Relaxed surfaces of GeCu3 (Pmmn)

Miller indices refer to the conventional cell with roughly a = 5.2 Å, b = 4.2 Å, c = 4.5 Å. A slab's termination, or an adsorbate's site, needn't be the most stable one. Unless it was free, the lattice is the bulk crystal's, which may come from another functional.

A (001) slab with O added as an adsorbate (Cu24Ge8O), relaxed in RPBE with the first 16 atoms held:
33
Lattice="4.273 5.3627 0 -4.273 5.3627 0 0 0 21.9045" pbc="T T F"
Ge 0 0 5.934
Ge 0 5.363 5.934
Cu 0 2.681 6.022
Cu 0 8.044 6.022
Cu -2.137 4.049 6.554
Cu 2.137 4.049 6.554
Cu -2.137 6.676 6.554
Cu 2.137 6.676 6.554
Cu 0 1.317 8.221
Cu 0 4.046 8.221
Cu 0 6.679 8.221
Cu 0 9.409 8.221
Ge -2.137 2.681 8.801
Ge 2.137 2.681 8.801
Cu -2.137 5.363 8.901
Cu 2.137 5.363 8.901
Cu 0.003 2.641 10.507
Cu -0.03 8.028 10.476
Ge 0.003 5.369 10.561
Ge -0.004 10.711 10.612
Cu -2.125 3.982 11.143
Cu 2.128 4.017 11.214
Cu -2.163 6.699 11.231
Cu 2.134 6.72 11.266
Cu 0.008 3.979 12.779
Cu 0.021 6.72 12.812
Cu -0.019 9.295 12.807
Cu 0.06 1.277 12.916
Cu -2.048 5.34 13.423
Ge -2.207 2.812 13.545
Ge -2.114 8.003 13.518
Cu 2.095 5.19 13.551
O 2.897 6.779 14.417

A (001) slab with O added as an adsorbate (Cu24Ge8O), relaxed in RPBE with the first 16 atoms held:
33
Lattice="4.273 5.3627 0 -4.273 5.3627 0 0 0 21.9045" pbc="T T F"
Ge 0 0 5.934
Ge 0 5.363 5.934
Cu 0 2.681 6.022
Cu 0 8.044 6.022
Cu -2.137 4.049 6.554
Cu 2.137 4.049 6.554
Cu -2.137 6.676 6.554
Cu 2.137 6.676 6.554
Cu 0 1.317 8.221
Cu 0 4.046 8.221
Cu 0 6.679 8.221
Cu 0 9.409 8.221
Ge -2.137 2.681 8.801
Ge 2.137 2.681 8.801
Cu -2.137 5.363 8.901
Cu 2.137 5.363 8.901
Cu -0.007 2.662 10.486
Cu 0.007 8.025 10.486
Ge -4.248 5.347 10.59
Ge -0.025 5.347 10.59
Cu 2.137 3.994 11.127
Cu 2.137 6.705 11.168
Cu -2.137 4.033 11.266
Cu -2.137 6.737 11.315
Cu -0.029 1.328 12.8
Cu 0.001 3.937 12.827
Cu 0.029 6.691 12.8
Cu -0.001 9.299 12.827
Cu 2.137 5.377 13.416
Ge 2.137 7.993 13.521
Ge 2.137 2.864 13.586
Cu -2.137 5.206 13.603
O -2.137 6.794 14.674

A (001) slab with O added as an adsorbate (Cu24Ge8O), relaxed in RPBE with the first 16 atoms held:
33
Lattice="4.273 5.3627 0 -4.273 5.3627 0 0 0 21.9045" pbc="T T F"
Ge 0 0 5.934
Ge 0 5.363 5.934
Cu 0 2.681 6.022
Cu 0 8.044 6.022
Cu -2.137 4.049 6.554
Cu 2.137 4.049 6.554
Cu -2.137 6.676 6.554
Cu 2.137 6.676 6.554
Cu 0 1.317 8.221
Cu 0 4.046 8.221
Cu 0 6.679 8.221
Cu 0 9.409 8.221
Ge -2.137 2.681 8.801
Ge 2.137 2.681 8.801
Cu -2.137 5.363 8.901
Cu 2.137 5.363 8.901
Cu 0 2.67 10.52
Ge 0 5.362 10.546
Cu 0 8.055 10.52
Ge 0 0 10.559
Cu -2.146 4.02 11.205
Cu 2.146 4.02 11.205
Cu -2.146 6.705 11.205
Cu 2.146 6.705 11.205
Cu 0 3.821 12.792
Cu 0 6.904 12.791
Cu 0 1.269 12.943
Cu 0 9.456 12.943
Ge -2.137 2.681 13.466
Ge 2.137 2.681 13.466
Cu -2.017 5.362 13.523
Cu 2.017 5.362 13.523
O 0 5.362 14.041
